Relaxed structures from a DFT study of F on O's site in a stack of amorphous HfO2 between TiN(001) electrodes with 5.2 more O per nm²

They can include metastable forms and reference structures, such as a clean host or a free molecule. Learned potentials proposed many of the starting structures, and made any amorphous part.

A periodic cell (FHf53N65O117Ti65), relaxed in r2SCAN:
301
Lattice="10.79 0 0 0 10.79 0 0.7237 -0.3621 28.615" pbc="T T T"
N 2.094 10.213 0.024
Ti 4.334 10.672 0.03
N 3.886 1.912 0.129
Ti 10.079 3.129 0.054
N 9.673 5.213 0.085
N 2.998 6.072 0.108
N 7.201 6.882 0.128
Ti 2.489 8.159 0.064
N 8.85 9.371 0.121
N 6.34 0.258 0.205
N 10.461 1.09 0.228
N 7.981 2.725 0.226
N 1.355 3.544 0.197
N 5.538 4.404 0.182
N 0.511 7.712 0.168
N 4.755 8.573 0.166
Ti 6.383 0.274 2.236
N 8.416 0.656 2.222
Ti 10.449 1.038 2.244
N 1.774 1.487 2.187
Ti 3.897 1.912 2.228
N 5.934 2.318 2.216
Ti 7.971 2.72 2.236
N 10.071 3.15 2.201
N 3.445 3.982 2.176
Ti 5.532 4.378 2.228
N 7.6 4.811 2.197
Ti 9.661 5.242 2.249
N 0.943 5.64 2.192
Ti 3.01 6.056 2.223
N 5.108 6.48 2.188
Ti 7.208 6.889 2.236
N 9.245 7.302 2.197
Ti 0.483 7.747 2.219
N 2.596 8.147 2.165
Ti 4.713 8.563 2.206
N 6.778 8.968 2.194
Ti 8.861 9.384 2.221
N 0.103 9.796 2.247
Ti 2.123 10.218 2.209
N 4.26 10.626 2.174
Ti 1.374 3.545 2.254
Ti 1.776 1.488 4.321
N 3.855 1.905 4.336
Ti 10.072 3.143 4.322
N 1.364 3.566 4.347
Ti 3.445 3.972 4.308
N 5.516 4.389 4.332
Ti 7.594 4.803 4.341
N 9.664 5.228 4.332
Ti 0.943 5.641 4.322
N 3.023 6.055 4.311
Ti 5.099 6.472 4.34
N 7.177 6.889 4.315
N 0.53 7.723 4.333
Ti 2.613 8.145 4.317
N 4.683 8.554 4.316
Ti 6.753 8.973 4.342
N 8.83 9.385 4.34
N 2.189 10.214 4.318
Ti 4.262 10.63 4.295
N 6.343 0.249 4.356
Ti 8.416 0.664 4.375
N 10.487 1.078 4.356
Ti 5.933 2.312 4.362
N 8.001 2.732 4.354
Ti 9.249 7.312 4.371
Ti 10.897 9.807 4.385
Ti 1.373 3.556 6.434
Ti 5.52 4.343 6.427
Ti 9.678 5.198 6.432
Ti 3.007 6.022 6.403
N 5.1 6.463 6.441
Ti 7.186 6.894 6.407
Ti 0.539 7.734 6.442
Ti 4.682 8.591 6.415
Ti 2.221 10.246 6.439
N 4.268 10.628 6.444
Ti 6.314 0.255 6.478
N 8.412 0.666 6.512
Ti 10.497 1.104 6.459
N 1.779 1.502 6.492
Ti 3.85 1.899 6.463
N 5.928 2.308 6.504
Ti 8.012 2.714 6.465
N 10.083 3.152 6.475
N 3.443 3.969 6.468
N 7.594 4.806 6.481
N 0.947 5.642 6.47
N 9.252 7.318 6.493
N 2.61 8.14 6.462
N 6.744 8.969 6.502
Ti 8.797 9.416 6.458
N 10.91 9.808 6.509
N 3.007 6.022 8.443
N 10.522 1.101 8.537
N 3.832 1.91 8.506
N 7.994 2.741 8.525
N 1.384 3.571 8.547
N 5.556 4.356 8.523
N 9.645 5.241 8.484
Ti 5.117 6.417 8.508
N 7.18 6.883 8.461
N 0.558 7.758 8.549
N 4.659 8.548 8.524
N 2.218 10.233 8.501
N 6.323 0.236 8.587
Ti 9.205 7.354 8.59
Ti 2.662 8.137 8.595
N 8.798 9.388 8.56
Ti 7.638 4.824 8.674
Ti 0.97 5.627 8.698
Ti 10.944 9.843 8.653
Ti 8.42 0.656 8.833
Ti 1.769 1.523 8.814
Ti 5.941 2.309 8.808
Ti 3.417 3.975 8.839
Ti 6.664 8.927 8.768
Ti 10.076 3.152 8.875
Ti 4.233 -0.09 9.019
O 5.043 6.134 10.358
O 0.695 5.791 10.482
O 2.693 7.979 10.49
O 0.28 9.795 10.538
O 8.605 0.8 10.584
O 5.689 2.432 10.608
O 9.993 3.422 10.593
O 3.669 3.845 10.632
O 7.653 4.925 10.593
O 9.363 7.393 10.559
O 6.413 8.53 10.622
O 4.151 0.218 10.727
O 1.856 1.488 10.716
Hf 0.715 7.845 11.248
Hf 5.779 4.421 11.296
Hf 9.655 5.245 11.537
Hf 4.433 7.624 11.566
Hf 8.052 8.402 11.841
Hf 3.715 2.045 11.891
Hf 0.989 0.207 12.087
Hf 8.428 1.325 12.494
O 7.394 10.319 12.47
O 7.276 2.903 12.564
O 1.642 9.129 12.642
O 5.567 6.147 12.719
O 10.922 6.576 12.676
O 9.75 8.935 12.743
O 8.285 6.591 12.831
O 3.031 6.816 12.843
O 10.435 1.403 12.978
O 2.364 3.487 13.019
O 4.828 3.669 13.002
O 4.611 8.999 12.997
O 2.546 0.874 13.164
O 9.982 4.221 13.17
O 4.971 1.164 13.573
F 6.978 8.307 13.819
Hf 3.348 5.151 13.914
Hf 6.042 10.249 14.013
Hf 0.65 3.301 14.099
Hf 9.816 7.431 14.144
Hf 2.846 8.608 14.244
Hf 6.251 2.819 14.408
Hf 6.65 6.231 14.444
O 7.486 1.114 14.473
O 7.432 4.449 14.693
O 1.586 4.954 14.974
O 0.848 7.809 14.969
Hf 3.284 0.959 15.196
O 4.942 5.178 15.215
O 4.364 9.874 15.244
O 1.87 10.125 15.241
O 8.568 6.458 15.531
O 3.228 6.975 15.465
O 9.256 8.864 15.496
O 1.692 2.126 15.577
O 10.154 3.316 15.808
O 10.079 0.661 15.853
O 4.758 2.381 15.869
O 6.82 9.946 15.974
O 6.198 7.307 16.151
Hf 10.995 9.569 16.28
O 7.372 2.729 16.446
Hf 8.721 4.524 16.384
Hf 8.188 0.739 16.529
Hf 1.384 6.478 16.547
Hf 11.149 2.004 17.145
Hf 4.573 6.394 17.078
Hf 7.889 8.217 17.051
O 3.522 0.432 17.201
O 10.501 5.513 17.183
Hf 5.073 9.831 17.297
O 0.626 8.042 17.52
Hf 5.671 2.753 17.688
O 4.011 8.243 17.65
O 8.974 9.896 17.744
O 0.77 0.069 17.842
O 5.776 4.762 17.849
O 6.446 0.784 17.902
O 2.747 5.797 17.874
O 9.346 1.685 18.128
O 8.424 4.322 18.349
O 8.191 6.686 18.29
O 6.494 8.848 18.469
O 1.726 2.228 18.624
Hf 2.63 0.418 19.04
Hf 9.961 5.894 19.11
O 4.519 2.041 19.226
O 4.922 6.487 19.364
O 4.549 10.235 19.432
Hf 10.072 10.486 19.417
O 10.684 3.94 19.451
O 6.814 2.843 19.634
Hf 6.871 5.481 19.598
Hf 8.884 2.855 19.861
O 9.672 8.38 19.87
Hf 6.279 0.668 19.983
Hf 2.925 6.107 20.014
O 0.93 6.548 19.989
O 1.303 9.9 19.972
O 2.942 4.106 20.136
O 8.31 0.666 20.325
Hf 5.249 8.363 20.265
O 10.587 1.508 20.477
Hf 1.275 2.958 20.629
O 8.669 5.074 20.633
O 7.14 7.295 20.584
O 3.066 8.02 20.778
O 2.663 1.335 20.862
Hf 4.457 3.041 21.016
Hf 0.78 8.319 21.082
O 5.659 4.659 21.321
O 6.432 9.764 21.257
Hf 8.49 8.47 21.616
O 10.152 9.899 21.576
O 5.529 1.443 21.741
O 8.911 2.883 21.966
O 0.588 4.314 22.041
O 2.989 5.91 22.135
O 9.885 7.136 22.116
O 5.221 7.418 22.156
Hf 9.581 0.966 22.364
O 3.888 9.992 22.412
O 3.021 2.999 22.545
Hf 9.439 4.992 22.662
Hf 2.732 0.814 22.871
O 0.708 1.406 22.989
O 1.406 8.364 23.023
O 8.141 10.313 22.958
Hf 3.477 7.861 23.076
Hf 5.821 -0.149 23.156
Hf 5.869 5.61 23.166
O 7.731 5.995 23.186
Hf 2.012 4.735 23.469
O 4.244 1.165 24.203
O 10.892 5.743 24.187
O 6.422 3.779 24.253
O 6.834 1.135 24.402
O 9.299 3.886 24.414
O 3.943 4.511 24.401
O 9.45 1.18 24.528
O 6.564 9.207 24.452
O 1.87 -0.037 24.571
O 2.415 6.611 24.613
O 4.966 6.804 24.571
O 9.65 8.831 24.594
O 4.015 9.079 24.691
O 1.222 3.353 24.844
Hf 11.222 7.717 24.769
Hf 4.88 2.832 25.113
Hf 8.305 10.17 25.125
Hf 11.406 1.461 25.221
Hf 7.932 2.627 25.252
Hf 10.502 4.614 25.957
Hf 5.58 8.273 25.956
Hf 3.673 5.779 26.074
Hf 2.95 9.931 26.116
O 1.226 8.832 26.363
O 6.243 2.529 26.572
O 10.175 6.67 26.565
O 10.24 -0.199 26.737
O 8.084 0.983 26.738
O 2.263 1.053 26.745
O 8.49 4.214 26.732
O 7.505 8.812 26.724
O 10.64 2.674 26.8
O 4.034 3.783 26.764
O 1.693 5.246 26.756
O 5.688 6.252 26.795
O 3.589 7.801 26.818
O 4.943 10.147 26.79
Ti 11.35 9.56 28.052
Ti 9.129 0.393 28.223
Ti 6.723 1.908 28.246
Ti 10.005 6.881 28.372
Ti 8.289 4.433 28.523
Ti 2.453 1.154 28.587
Ti 4.182 3.58 28.612
Ti 1.676 5.239 28.597
Ti 5.883 6.119 28.592
Ti 7.531 8.618 28.554

A periodic cell (FHf53N65O117Ti65), relaxed in r2SCAN:
301
Lattice="10.79 0 0 0 10.79 0 0.7237 -0.3621 28.615" pbc="T T T"
N 2.097 10.216 0.033
Ti 4.335 10.672 0.029
N 3.888 1.915 0.134
Ti 10.083 3.136 0.054
N 9.674 5.214 0.091
N 3 6.074 0.117
N 7.204 6.885 0.127
Ti 2.493 8.161 0.066
N 8.853 9.378 0.126
N 6.341 0.262 0.208
N 10.466 1.094 0.239
N 7.983 2.727 0.231
N 1.358 3.546 0.203
N 5.54 4.407 0.185
N 0.515 7.714 0.172
N 4.756 8.576 0.174
Ti 6.389 0.276 2.24
N 8.42 0.661 2.239
Ti 10.451 1.041 2.248
N 1.777 1.49 2.197
Ti 3.902 1.918 2.233
N 5.937 2.322 2.223
Ti 7.972 2.722 2.24
N 10.075 3.152 2.208
N 3.448 3.986 2.181
Ti 5.532 4.385 2.23
N 7.602 4.815 2.2
N 0.947 5.644 2.197
Ti 3.013 6.058 2.228
N 5.11 6.484 2.192
Ti 7.213 6.895 2.239
N 9.249 7.307 2.197
Ti 0.486 7.75 2.222
N 2.599 8.15 2.172
Ti 4.718 8.566 2.213
N 6.782 8.973 2.196
Ti 8.865 9.388 2.228
Ti 2.124 10.222 2.219
N 4.263 10.63 2.18
Ti 1.38 3.548 2.259
Ti 9.665 5.245 2.254
N 0.107 9.801 2.26
Ti 1.781 1.492 4.334
N 3.857 1.91 4.342
Ti 10.078 3.153 4.328
Ti 3.448 3.98 4.314
N 5.519 4.396 4.335
Ti 7.598 4.809 4.346
N 9.668 5.233 4.336
Ti 0.947 5.646 4.325
N 3.028 6.06 4.322
Ti 5.106 6.48 4.343
N 7.183 6.896 4.32
N 0.534 7.725 4.341
Ti 2.621 8.147 4.324
N 4.688 8.56 4.324
Ti 6.76 8.977 4.345
N 2.195 10.217 4.325
Ti 4.264 10.632 4.306
N 6.346 0.254 4.357
Ti 8.423 0.67 4.404
N 10.494 1.083 4.361
Ti 5.933 2.32 4.365
N 8.005 2.74 4.353
N 1.368 3.572 4.355
Ti 9.253 7.313 4.364
N 8.835 9.386 4.354
Ti 0.114 9.807 4.405
Ti 1.378 3.573 6.444
Ti 5.511 4.359 6.432
Ti 9.69 5.208 6.433
Ti 3.01 6.028 6.418
Ti 7.197 6.9 6.41
Ti 4.694 8.588 6.418
Ti 2.229 10.239 6.44
Ti 6.309 0.263 6.478
N 8.421 0.674 6.537
Ti 10.515 1.124 6.465
N 1.786 1.508 6.502
Ti 3.853 1.911 6.471
N 5.929 2.321 6.503
Ti 8.01 2.731 6.452
N 10.088 3.161 6.478
N 3.445 3.979 6.477
N 7.595 4.813 6.477
N 0.954 5.644 6.478
N 5.104 6.473 6.452
N 9.259 7.319 6.5
Ti 0.542 7.717 6.455
N 2.618 8.14 6.475
N 6.755 8.977 6.49
Ti 8.806 9.406 6.472
N 10.917 9.81 6.522
N 4.27 10.632 6.455
N 10.535 1.118 8.538
N 3.837 1.923 8.513
N 7.99 2.74 8.53
N 5.547 4.374 8.527
N 9.653 5.235 8.495
N 3.023 6.023 8.469
Ti 5.134 6.447 8.54
N 7.191 6.892 8.451
N 0.565 7.741 8.534
N 2.212 10.226 8.531
N 6.327 0.27 8.562
N 1.383 3.578 8.574
Ti 2.657 8.125 8.627
N 4.675 8.555 8.565
N 8.81 9.407 8.643
Ti 10.98 9.838 8.609
Ti 8.434 0.73 8.696
Ti 7.622 4.822 8.665
Ti 9.218 7.301 8.666
Ti 1.774 1.543 8.799
Ti 5.927 2.308 8.809
Ti 0.957 5.618 8.76
Ti 6.686 8.946 8.769
Ti 10.062 3.161 8.912
Ti 3.438 3.999 8.861
Ti 4.241 -0.106 9.011
O 5.177 6.233 10.39
O 7.634 4.938 10.545
O 0.657 5.736 10.528
O 9.409 7.417 10.542
O 2.627 7.941 10.499
O 8.688 0.713 10.591
O 5.674 2.421 10.613
O 9.798 3.284 10.64
O 6.787 8.801 10.563
O 10.911 9.753 10.563
O 4.181 0.19 10.719
O 1.901 1.487 10.701
O 3.709 3.905 10.655
Hf 8.63 9.466 11.108
Hf 0.651 7.735 11.348
Hf 5.806 4.41 11.351
Hf 4.3 7.511 11.646
Hf 9.483 5.168 11.709
Hf 3.767 2.031 11.881
Hf 1.09 0.177 12.054
Hf 8.619 1.734 12.464
O 7.22 3.155 12.495
O 7.62 10.556 12.543
O 9.803 8.885 12.631
O 1.665 9.095 12.617
O 5.369 6.039 12.806
O 10.796 6.436 12.76
O 2.88 6.761 12.835
O 10.578 1.31 12.983
O 2.351 3.437 13.005
O 4.793 3.589 13.035
O 8.255 6.19 12.995
O 4.668 8.917 12.965
O 2.657 0.807 13.141
O 9.834 3.797 13.116
O 5.105 1.1 13.551
F 7.133 8.242 13.81
Hf 3.361 5.098 13.902
Hf 6.124 10.138 13.872
Hf 9.567 7.481 14.037
Hf 0.681 3.251 14.138
Hf 2.789 8.608 14.277
O 7.759 1.394 14.394
Hf 6.272 2.793 14.416
Hf 6.62 6.238 14.444
O 7.345 4.451 14.829
O 0.714 7.803 14.924
O 1.575 4.922 14.953
Hf 3.339 0.92 15.178
O 4.364 9.844 15.18
O 1.855 10.111 15.243
O 4.866 5.192 15.271
O 1.707 2.079 15.543
O 3.162 7.002 15.464
O 9.185 8.897 15.465
O 8.507 6.488 15.616
O 10.109 0.661 15.84
O 4.767 2.369 15.841
O 10.165 3.323 15.836
O 6.813 10.067 15.848
O 6.142 7.372 16.138
Hf 10.944 9.542 16.246
Hf 8.707 4.527 16.416
Hf 8.211 0.767 16.476
O 7.37 2.707 16.513
Hf 1.312 6.487 16.491
Hf 7.885 8.194 17.038
Hf 11.162 1.981 17.134
Hf 4.528 6.404 17.077
O 3.543 0.419 17.176
O 10.476 5.503 17.201
Hf 5.089 9.821 17.238
O 0.575 8.032 17.503
Hf 5.659 2.745 17.681
O 3.995 8.264 17.654
O 8.975 9.893 17.711
O 0.78 0.045 17.825
O 6.431 0.761 17.883
O 5.752 4.758 17.858
O 2.692 5.835 17.858
O 9.366 1.671 18.126
O 8.181 6.687 18.304
O 8.402 4.321 18.373
O 6.493 8.856 18.435
O 1.73 2.214 18.615
Hf 2.635 0.399 19.022
Hf 9.949 5.892 19.119
O 4.504 2.024 19.216
O 4.896 6.487 19.355
O 4.545 10.226 19.419
Hf 10.071 10.486 19.388
O 10.673 3.936 19.46
O 6.8 2.814 19.628
Hf 6.854 5.481 19.594
Hf 8.876 2.841 19.857
O 9.659 8.39 19.857
Hf 6.274 0.654 19.953
Hf 2.898 6.107 19.994
O 0.907 6.552 20.004
O 1.3 9.896 19.965
O 2.937 4.107 20.123
Hf 5.228 8.361 20.241
O 8.307 0.651 20.31
O 10.583 1.504 20.475
Hf 1.271 2.952 20.617
O 8.653 5.073 20.641
O 7.118 7.296 20.571
O 3.053 8.017 20.774
O 2.655 1.321 20.851
Hf 4.454 3.029 20.996
Hf 0.765 8.327 21.081
O 6.425 9.752 21.243
O 5.653 4.65 21.31
Hf 8.471 8.485 21.586
O 10.15 9.899 21.571
O 5.521 1.431 21.728
O 8.898 2.872 21.963
O 0.578 4.304 22.04
O 2.977 5.909 22.13
O 9.853 7.144 22.115
O 5.209 7.414 22.148
Hf 9.58 0.961 22.353
O 3.884 9.985 22.413
O 3.012 2.995 22.529
Hf 9.426 4.996 22.654
Hf 2.727 0.813 22.86
O 8.132 10.313 22.949
O 0.704 1.401 22.991
O 1.396 8.365 23.023
Hf 5.82 -0.147 23.132
Hf 3.468 7.858 23.064
Hf 5.853 5.606 23.152
O 7.714 5.975 23.193
Hf 2.004 4.731 23.455
O 4.239 1.165 24.193
O 6.412 3.768 24.249
O 10.883 5.746 24.183
O 6.83 1.126 24.402
O 9.294 3.884 24.412
O 3.935 4.503 24.397
O 6.555 9.206 24.445
O 9.445 1.177 24.527
O 1.869 -0.035 24.573
O 2.408 6.608 24.611
O 4.961 6.797 24.569
O 9.649 8.841 24.606
O 4.003 9.069 24.692
O 1.215 3.354 24.844
Hf 11.216 7.719 24.765
Hf 4.874 2.826 25.111
Hf 8.291 10.172 25.115
Hf 11.4 1.459 25.215
Hf 7.925 2.625 25.242
Hf 10.499 4.613 25.948
Hf 5.576 8.271 25.944
Hf 3.669 5.777 26.064
Hf 2.947 9.929 26.111
O 1.224 8.832 26.368
O 6.239 2.525 26.572
O 10.175 6.668 26.569
O 10.252 -0.188 26.746
O 8.085 0.984 26.739
O 2.267 1.055 26.75
O 8.489 4.21 26.734
O 7.5 8.816 26.724
O 10.643 2.674 26.805
O 4.034 3.785 26.766
O 1.692 5.247 26.759
O 5.685 6.255 26.798
O 3.587 7.798 26.822
O 4.94 10.145 26.792
Ti 11.353 9.563 28.054
Ti 9.132 0.399 28.221
Ti 6.723 1.91 28.245
Ti 10.006 6.88 28.375
Ti 8.292 4.435 28.521
Ti 2.458 1.156 28.585
Ti 4.183 3.585 28.61
Ti 1.678 5.244 28.597
Ti 5.885 6.124 28.592
Ti 7.532 8.621 28.553

A periodic cell (FHf53N65O117Ti65), relaxed in r2SCAN:
301
Lattice="10.79 0 0 0 10.79 0 0.7237 -0.3621 28.615" pbc="T T T"
N 2.111 10.218 0.018
Ti 4.343 10.679 0.021
N 3.895 1.918 0.118
Ti 10.091 3.14 0.052
N 9.679 5.217 0.069
N 3.005 6.083 0.097
N 7.214 6.891 0.114
Ti 2.503 8.17 0.053
N 8.866 9.386 0.113
N 6.351 0.27 0.196
N 10.475 1.097 0.226
N 7.991 2.731 0.218
N 1.364 3.551 0.187
N 5.548 4.406 0.162
N 0.522 7.723 0.16
N 4.766 8.58 0.16
Ti 6.394 0.288 2.226
N 8.426 0.67 2.224
Ti 10.457 1.051 2.237
N 1.782 1.499 2.179
Ti 3.906 1.927 2.217
N 5.941 2.331 2.204
Ti 7.978 2.73 2.225
N 10.08 3.161 2.193
Ti 1.385 3.557 2.242
N 3.452 3.997 2.162
Ti 5.538 4.394 2.212
N 7.607 4.825 2.182
Ti 9.671 5.255 2.24
N 0.951 5.656 2.183
Ti 3.017 6.068 2.215
N 5.115 6.493 2.177
Ti 7.22 6.903 2.225
N 9.256 7.318 2.184
Ti 0.49 7.76 2.209
N 2.605 8.16 2.16
Ti 4.723 8.576 2.2
N 6.789 8.984 2.181
Ti 8.873 9.401 2.217
Ti 2.131 10.233 2.208
N 4.269 10.639 2.167
N 0.114 9.811 2.251
N 6.348 0.272 4.347
Ti 1.782 1.508 4.313
N 3.857 1.926 4.328
Ti 5.933 2.335 4.34
N 8.007 2.754 4.335
Ti 10.084 3.169 4.309
N 1.369 3.588 4.345
Ti 3.444 3.991 4.289
N 5.518 4.41 4.309
Ti 7.601 4.82 4.331
N 9.673 5.248 4.318
Ti 0.955 5.662 4.311
N 3.03 6.076 4.313
Ti 5.105 6.494 4.321
N 7.184 6.911 4.302
N 0.538 7.741 4.328
Ti 2.624 8.166 4.325
N 4.692 8.575 4.312
Ti 6.76 8.994 4.328
N 8.836 9.403 4.341
N 2.198 10.234 4.314
Ti 4.266 10.653 4.29
Ti 8.422 0.686 4.389
N 10.496 1.098 4.352
Ti 9.256 7.33 4.359
Ti 0.118 9.822 4.4
Ti 8.013 2.739 6.432
N 3.435 3.996 6.446
Ti 5.489 4.38 6.401
N 7.597 4.832 6.438
Ti 9.711 5.224 6.408
Ti 3.012 6.039 6.418
Ti 7.18 6.924 6.387
Ti 0.547 7.734 6.443
Ti 4.703 8.603 6.411
Ti 2.23 10.276 6.43
N 4.269 10.658 6.441
Ti 6.3 0.293 6.477
N 8.417 0.696 6.524
Ti 10.512 1.152 6.46
N 1.781 1.53 6.481
Ti 3.848 1.938 6.464
N 5.925 2.344 6.471
N 10.087 3.183 6.456
Ti 1.371 3.592 6.451
N 0.959 5.667 6.478
N 5.1 6.489 6.451
N 9.257 7.34 6.48
N 2.622 8.163 6.463
N 6.752 9.001 6.471
Ti 8.797 9.437 6.458
N 10.916 9.83 6.514
N 5.52 4.405 8.443
N 7.174 6.901 8.425
N 10.516 1.143 8.542
N 3.832 1.952 8.499
N 8.002 2.764 8.515
Ti 7.611 4.827 8.549
N 9.679 5.278 8.479
N 3.021 6.048 8.486
N 0.571 7.758 8.547
N 4.682 8.578 8.539
N 2.215 10.262 8.522
N 6.312 0.315 8.558
N 1.351 3.611 8.559
Ti 5.15 6.408 8.58
Ti 9.197 7.322 8.593
Ti 2.694 8.172 8.554
N 8.805 9.428 8.635
Ti 10.967 9.84 8.585
Ti 8.414 0.77 8.698
Ti 0.944 5.685 8.798
Ti 6.668 8.964 8.752
Ti 1.725 1.533 8.851
Ti 5.927 2.403 8.87
Ti 3.39 3.992 8.894
Ti 4.244 -0.014 9.024
Ti 10.078 3.242 8.976
O 7.724 4.84 10.397
O 5.247 6.157 10.477
O 9.286 7.434 10.515
O 2.724 8.05 10.47
O 6.772 8.77 10.512
O 8.595 0.699 10.577
O 5.723 2.688 10.621
O 3.41 3.773 10.636
O 0.671 5.887 10.631
O 10.903 9.68 10.554
O 4.191 0.378 10.727
O 1.726 1.444 10.698
O 9.97 3.588 10.684
Hf 8.645 9.45 11.095
Hf 0.831 7.862 11.287
Hf 9.388 5.441 11.546
Hf 4.285 7.508 11.642
Hf 6.163 4.556 11.677
Hf 3.718 2.113 11.889
Hf 0.842 0.292 12.191
O 7.293 10.367 12.405
Hf 8.543 1.27 12.64
O 7.364 2.893 12.63
O 1.608 9.253 12.642
O 7.588 5.711 12.663
O 10.248 7.264 12.693
O 9.762 10.308 12.658
O 2.673 6.91 12.792
O 4.565 8.941 12.942
O 10.508 1.917 13.01
O 4.861 3.545 13.048
O 5.049 6.07 12.971
O 2.485 1.054 13.174
O 2.332 3.707 13.173
O 10.069 4.801 13.373
O 4.963 1.017 13.63
F 6.954 8.11 13.795
Hf 3.297 5.296 13.988
Hf 6.081 10.043 13.956
Hf 0.602 3.409 14.129
Hf 2.802 8.671 14.267
Hf 6.198 2.615 14.408
O 7.53 1.01 14.488
Hf 6.536 6.143 14.47
Hf 10.223 6.655 14.533
O 7.147 4.305 14.893
O 1.293 5.329 14.965
O 0.964 7.889 15.018
Hf 3.282 0.967 15.178
O 4.358 9.807 15.24
O 1.841 10.229 15.189
O 4.783 5.134 15.369
O 8.442 6.215 15.478
O 3.268 7.028 15.474
O 9.391 8.415 15.516
O 1.706 2.253 15.584
O 10.052 0.631 15.786
O 4.751 2.332 15.907
O 10.117 3.357 15.859
O 6.87 9.822 15.951
O 6.187 7.25 16.195
Hf 10.951 9.547 16.198
Hf 8.55 4.381 16.434
Hf 8.182 0.642 16.546
O 7.385 2.577 16.525
Hf 1.526 6.633 16.733
Hf 7.912 8.104 17.004
Hf 11.16 1.986 17.138
O 10.496 5.748 17.136
Hf 4.63 6.3 17.142
O 3.536 0.367 17.189
Hf 5.077 9.742 17.284
O 0.843 8.241 17.567
O 9.042 9.794 17.643
Hf 5.659 2.66 17.717
O 4.013 8.159 17.726
O 0.772 0.076 17.797
O 6.416 0.676 17.899
O 5.847 4.673 17.879
O 2.812 5.678 17.919
O 9.359 1.591 18.13
O 8.152 6.591 18.286
O 8.449 4.245 18.4
O 6.517 8.8 18.48
O 1.748 2.205 18.604
Hf 2.645 0.382 19.019
Hf 9.953 5.832 19.1
O 4.513 1.969 19.246
O 10.699 3.885 19.389
O 4.944 6.393 19.397
O 4.547 10.172 19.434
Hf 10.109 10.424 19.361
O 6.831 2.718 19.643
Hf 6.886 5.415 19.646
O 9.698 8.317 19.816
Hf 8.891 2.763 19.868
O 0.95 6.493 19.93
O 1.326 9.863 19.939
Hf 6.287 0.572 19.992
Hf 2.949 6.037 20.055
O 2.96 4.039 20.183
Hf 5.259 8.302 20.232
O 8.326 0.542 20.293
O 10.597 1.449 20.455
Hf 1.272 2.912 20.596
O 7.157 7.234 20.59
O 8.683 4.998 20.656
O 3.062 7.964 20.774
O 2.656 1.31 20.863
Hf 0.806 8.272 21.047
Hf 4.471 2.956 21.051
O 5.672 4.58 21.336
O 6.418 9.681 21.28
O 10.193 9.836 21.533
Hf 8.508 8.449 21.577
O 5.534 1.349 21.755
O 8.917 2.792 21.959
O 0.606 4.258 22.028
O 2.991 5.863 22.149
O 9.872 7.084 22.084
O 5.21 7.35 22.139
Hf 9.608 0.89 22.351
O 3.855 9.945 22.398
O 3.093 2.932 22.617
Hf 9.446 4.958 22.663
Hf 2.732 0.777 22.873
O 8.191 10.237 22.931
O 0.72 1.364 22.984
O 1.406 8.309 22.999
Hf 3.48 7.831 23.069
Hf 5.786 -0.24 23.186
Hf 5.856 5.566 23.172
O 7.725 5.91 23.204
Hf 2.009 4.695 23.482
O 4.248 1.083 24.241
O 6.39 3.693 24.221
O 10.905 5.709 24.177
O 6.866 1.025 24.396
O 9.301 3.844 24.407
O 3.944 4.512 24.409
O 6.618 9.119 24.426
O 9.459 1.143 24.511
O 1.864 -0.08 24.567
O 2.425 6.604 24.613
O 4.974 6.784 24.571
O 9.691 8.813 24.597
O 4.082 9.084 24.662
O 1.227 3.316 24.843
Hf 11.246 7.69 24.78
Hf 4.831 2.803 25.107
Hf 8.32 10.137 25.105
Hf 11.402 1.419 25.226
Hf 7.912 2.579 25.217
Hf 10.497 4.586 25.951
Hf 5.611 8.254 25.953
Hf 3.685 5.778 26.078
Hf 2.985 9.926 26.095
O 1.254 8.825 26.362
O 6.224 2.486 26.537
O 10.184 6.655 26.551
O 10.277 -0.187 26.724
O 2.288 1.04 26.732
O 8.106 0.986 26.728
O 8.484 4.189 26.714
O 1.697 5.241 26.744
O 7.526 8.818 26.723
O 10.655 2.658 26.8
O 4.037 3.781 26.761
O 5.704 6.249 26.793
O 3.607 7.81 26.803
O 4.972 10.138 26.781
Ti 11.373 9.562 28.041
Ti 9.149 0.404 28.21
Ti 6.733 1.908 28.225
Ti 10.01 6.883 28.359
Ti 8.294 4.434 28.502
Ti 2.465 1.159 28.578
Ti 4.192 3.585 28.61
Ti 1.684 5.249 28.585
Ti 5.894 6.13 28.594
Ti 7.546 8.63 28.557
